Relaxed structures from a DFT study of one Cu atom on free-standing pristine monolayer 1H-MoS2

They can include metastable forms and reference structures, such as a clean host or a free molecule. Learned potentials proposed many of the starting structures, and made any amorphous part.

A slab (CuMo27S54, net moment 1 μB), relaxed in r2SCAN+rVV10:
82
Lattice="14.2758 8.2421 0 -14.2758 8.2421 0 0 0 17" pbc="T T F"
S 1.588 0.917 6.346
S -3.176 3.657 6.342
S 0.002 3.657 6.342
S 3.174 3.663 6.336
S 6.349 3.666 6.334
S -11.108 6.416 6.342
S -7.933 6.411 6.331
S -4.76 6.409 6.331
S -1.587 6.405 6.334
S 1.585 6.409 6.331
S 4.759 6.411 6.331
S 7.934 6.416 6.342
S -9.518 9.16 6.336
S -6.345 9.158 6.331
S -3.172 9.156 6.335
S -0.003 9.156 6.335
S 3.171 9.158 6.331
S 6.343 9.16 6.336
S 9.513 9.16 6.346
S -4.753 11.906 6.342
S -1.587 11.902 6.346
S 1.579 11.906 6.342
S 4.752 11.908 6.334
S 7.927 11.905 6.336
S 11.105 6.412 6.372
S 12.689 9.155 6.372
S -0.003 14.654 6.372
Mo 0.023 1.836 7.908
Mo 3.176 1.834 7.898
Mo -7.935 4.581 7.889
Mo -4.762 4.583 7.891
Mo -1.587 4.578 7.897
Mo 1.588 4.583 7.891
Mo 4.76 4.581 7.889
Mo 7.931 4.579 7.897
Mo -12.675 7.345 7.909
Mo -9.513 7.326 7.891
Mo -6.346 7.326 7.887
Mo -3.174 7.323 7.888
Mo 0 7.323 7.889
Mo 3.171 7.326 7.887
Mo 6.339 7.326 7.891
Mo 9.5 7.345 7.909
Mo 12.688 7.326 7.916
Mo -7.929 10.075 7.889
Mo -4.762 10.069 7.891
Mo -1.587 10.068 7.897
Mo 1.588 10.069 7.891
Mo 4.754 10.075 7.889
Mo 7.925 10.077 7.898
Mo 11.078 10.079 7.908
Mo -3.166 12.798 7.908
Mo -0.009 12.798 7.908
Mo 3.171 12.822 7.897
S -6.352 3.671 9.448
S 3.177 3.671 9.448
S 6.342 3.662 9.447
S -7.928 6.411 9.446
S -4.762 6.413 9.445
S -1.587 6.412 9.446
S 1.588 6.413 9.445
S 4.754 6.411 9.446
S -3.178 9.149 9.448
S 0.003 9.149 9.448
S -9.508 9.159 9.448
S -6.347 9.155 9.445
S 3.172 9.154 9.445
S 6.334 9.159 9.448
S 4.759 11.904 9.447
S 1.607 0.928 9.469
S -1.587 0.975 9.507
S -3.181 3.677 9.453
S 0.007 3.677 9.454
S -11.088 6.41 9.454
S 7.914 6.41 9.454
S 11.051 6.381 9.507
S 9.495 9.17 9.469
S -4.768 11.891 9.453
S -1.587 11.88 9.468
S 1.593 11.891 9.454
S 0.05 14.623 9.507
Cu 12.689 7.326 10.669

A slab (CuMo27S54, net moment 1 μB), relaxed in r2SCAN+rVV10:
82
Lattice="14.2758 8.2421 0 -14.2758 8.2421 0 0 0 17" pbc="T T F"
S -1.581 0.912 6.298
S 1.578 0.912 6.297
S -0.001 3.647 6.281
S -6.35 3.666 6.254
S -3.176 3.664 6.26
S 3.174 3.664 6.26
S 6.349 3.666 6.254
S -11.119 6.419 6.282
S -7.941 6.414 6.258
S -4.763 6.411 6.251
S -1.586 6.401 6.259
S 1.585 6.402 6.259
S 4.76 6.412 6.252
S 7.938 6.415 6.258
S 11.117 6.419 6.281
S -9.517 9.161 6.259
S -6.344 9.16 6.252
S -3.174 9.154 6.251
S -0.002 9.152 6.254
S 3.171 9.156 6.252
S 6.341 9.16 6.252
S 9.514 9.16 6.258
S -4.752 11.91 6.259
S -1.587 11.902 6.259
S 1.585 11.902 6.259
S 4.75 11.911 6.259
S -0.001 14.66 6.298
Mo -3.191 1.841 7.813
Mo 3.188 1.842 7.814
Mo -7.935 4.581 7.812
Mo -4.765 4.584 7.811
Mo -1.592 4.576 7.824
Mo 1.589 4.577 7.824
Mo 4.764 4.585 7.811
Mo 7.933 4.581 7.813
Mo -9.518 7.332 7.823
Mo -6.346 7.329 7.809
Mo -3.175 7.324 7.809
Mo -0.001 7.323 7.813
Mo 3.173 7.325 7.81
Mo 6.344 7.329 7.81
Mo 9.516 7.331 7.823
Mo -7.925 10.077 7.811
Mo -4.758 10.073 7.809
Mo -1.589 10.066 7.811
Mo 1.586 10.066 7.811
Mo 4.756 10.073 7.81
Mo 7.923 10.076 7.811
Mo -3.169 12.818 7.823
Mo -0.001 12.8 7.814
Mo 3.167 12.818 7.824
Mo -0.001 1.832 7.86
Mo -12.691 7.327 7.861
Mo 12.688 7.326 7.861
S -1.605 0.926 9.443
S 1.602 0.926 9.442
S -6.35 3.666 9.368
S -3.188 3.672 9.376
S -0.001 3.681 9.393
S 3.185 3.674 9.376
S 6.349 3.667 9.368
S -11.089 6.402 9.394
S -7.928 6.412 9.37
S -4.762 6.415 9.367
S -1.59 6.413 9.371
S 1.588 6.414 9.371
S 4.76 6.415 9.367
S 7.926 6.412 9.37
S 11.087 6.401 9.393
S -9.502 9.165 9.376
S -6.342 9.158 9.367
S -3.176 9.153 9.367
S -0.002 9.152 9.368
S 3.174 9.154 9.367
S 6.34 9.159 9.367
S 9.5 9.164 9.376
S -4.761 11.901 9.371
S -1.59 11.888 9.376
S 1.587 11.888 9.377
S 4.759 11.901 9.37
S -0.001 14.632 9.444
Cu 0 0.002 10.749

A slab (CuMo27S54, net moment 1 μB), relaxed in r2SCAN+rVV10:
82
Lattice="14.2758 8.2421 0 -14.2758 8.2421 0 0 0 17" pbc="T T F"
S -6.327 3.654 6.336
S -3.157 3.653 6.346
S 3.194 3.654 6.346
S -7.918 6.402 6.334
S -4.743 6.399 6.335
S -1.571 6.393 6.342
S 1.607 6.393 6.342
S 4.779 6.399 6.335
S 7.955 6.402 6.335
S -6.327 9.147 6.331
S -3.154 9.146 6.331
S 0.018 9.141 6.334
S 3.19 9.146 6.331
S 6.364 9.147 6.331
S -9.503 9.152 6.342
S 9.539 9.152 6.342
S -7.912 11.896 6.336
S -4.739 11.895 6.331
S -1.566 11.893 6.336
S 1.602 11.893 6.335
S 4.776 11.895 6.331
S -3.147 14.642 6.343
S 0.018 14.638 6.347
S 3.184 14.642 6.342
S -1.565 0.906 6.372
S 0.018 3.648 6.372
S -12.674 9.148 6.372
Mo -3.17 1.838 7.909
Mo 0.019 1.82 7.916
Mo -7.916 4.569 7.889
Mo -4.745 4.571 7.898
Mo -1.592 4.573 7.908
Mo 1.628 4.573 7.908
Mo 4.782 4.571 7.898
Mo -9.499 7.315 7.897
Mo -6.329 7.317 7.889
Mo -3.157 7.319 7.891
Mo 0.018 7.314 7.896
Mo 3.193 7.319 7.891
Mo 6.366 7.317 7.889
Mo 9.536 7.316 7.897
Mo -11.069 10.08 7.908
Mo -7.908 10.063 7.891
Mo -4.741 10.063 7.887
Mo -1.569 10.059 7.889
Mo 1.605 10.059 7.889
Mo 4.777 10.063 7.887
Mo 7.945 10.063 7.891
Mo -6.323 12.811 7.889
Mo -3.156 12.805 7.892
Mo 0.018 12.804 7.898
Mo 3.193 12.805 7.891
Mo -1.56 15.535 7.909
Mo 1.597 15.535 7.909
S -7.911 6.398 9.447
S -4.746 6.407 9.448
S 4.782 6.407 9.448
S 7.948 6.399 9.447
S -6.323 9.147 9.445
S -3.157 9.149 9.445
S 0.018 9.148 9.446
S 3.193 9.149 9.445
S 6.359 9.148 9.445
S -7.903 11.895 9.448
S -4.742 11.891 9.446
S -1.572 11.885 9.448
S 1.608 11.885 9.448
S 4.778 11.891 9.445
S 7.939 11.895 9.448
S -3.175 3.664 9.468
S 0.018 3.71 9.507
S 3.212 3.664 9.468
S -1.576 6.413 9.453
S 1.612 6.414 9.453
S -12.62 9.117 9.508
S -9.483 9.146 9.454
S 9.52 9.147 9.454
S 12.658 9.118 9.508
S -3.162 14.628 9.454
S 0.018 14.617 9.469
S 3.199 14.628 9.454
Cu 0.018 1.82 10.669

A slab (CuMo27S54, net moment 1 μB), relaxed in r2SCAN+rVV10:
82
Lattice="14.2758 8.2421 0 -14.2758 8.2421 0 0 0 17" pbc="T T F"
Cu -12.708 7.336 6.33
S -1.626 0.938 7.532
S 1.568 0.985 7.493
S -0.026 3.687 7.547
S 3.162 3.687 7.547
S -11.07 6.391 7.492
S -7.933 6.42 7.545
S 11.069 6.42 7.547
S -9.514 9.18 7.531
S -1.613 11.901 7.547
S 1.568 11.89 7.531
S 4.749 11.901 7.546
S -0.07 14.633 7.493
S -6.361 3.672 7.553
S -3.196 3.681 7.552
S 6.333 3.681 7.552
S -4.773 6.421 7.554
S -1.606 6.423 7.555
S 1.568 6.422 7.554
S 4.743 6.423 7.555
S 7.91 6.421 7.555
S -6.353 9.169 7.552
S -3.192 9.164 7.555
S -0.022 9.158 7.552
S 3.159 9.158 7.551
S 6.328 9.164 7.554
S 9.49 9.168 7.552
S -4.778 11.914 7.554
Mo -3.196 1.844 9.103
Mo -0.042 1.846 9.092
Mo 3.178 1.846 9.091
Mo -7.95 4.589 9.102
Mo -4.779 4.591 9.111
Mo -1.607 4.593 9.109
Mo 1.568 4.588 9.104
Mo 4.743 4.593 9.109
Mo 7.916 4.591 9.112
Mo -12.708 7.336 9.084
Mo -6.358 7.336 9.108
Mo -3.19 7.336 9.113
Mo -0.019 7.333 9.112
Mo 3.155 7.333 9.111
Mo 6.327 7.336 9.113
Mo 9.494 7.336 9.11
Mo -9.519 7.354 9.091
Mo 12.655 7.354 9.092
Mo -7.944 10.086 9.102
Mo -4.773 10.084 9.112
Mo -1.607 10.079 9.109
Mo 1.568 10.078 9.102
Mo 4.743 10.079 9.108
Mo 7.91 10.084 9.111
Mo -3.19 12.831 9.104
Mo -0.01 12.807 9.091
Mo 3.147 12.808 9.09
S 1.568 0.922 10.629
S -11.124 6.422 10.627
S -0.015 14.663 10.628
S -1.607 0.927 10.654
S -6.368 3.676 10.665
S -3.193 3.672 10.665
S -0.021 3.667 10.658
S 3.157 3.667 10.658
S 6.329 3.672 10.665
S -7.953 6.425 10.657
S -4.778 6.421 10.669
S -1.604 6.42 10.67
S 1.568 6.415 10.666
S 4.741 6.419 10.669
S 7.914 6.421 10.67
S 11.089 6.425 10.659
S -9.532 9.169 10.654
S -6.362 9.17 10.664
S -3.189 9.168 10.669
S -0.016 9.166 10.664
S 3.153 9.166 10.664
S 6.326 9.168 10.669
S 9.498 9.17 10.665
S -4.772 11.918 10.666
S -1.597 11.916 10.658
S 1.569 11.911 10.653
S 4.734 11.916 10.657
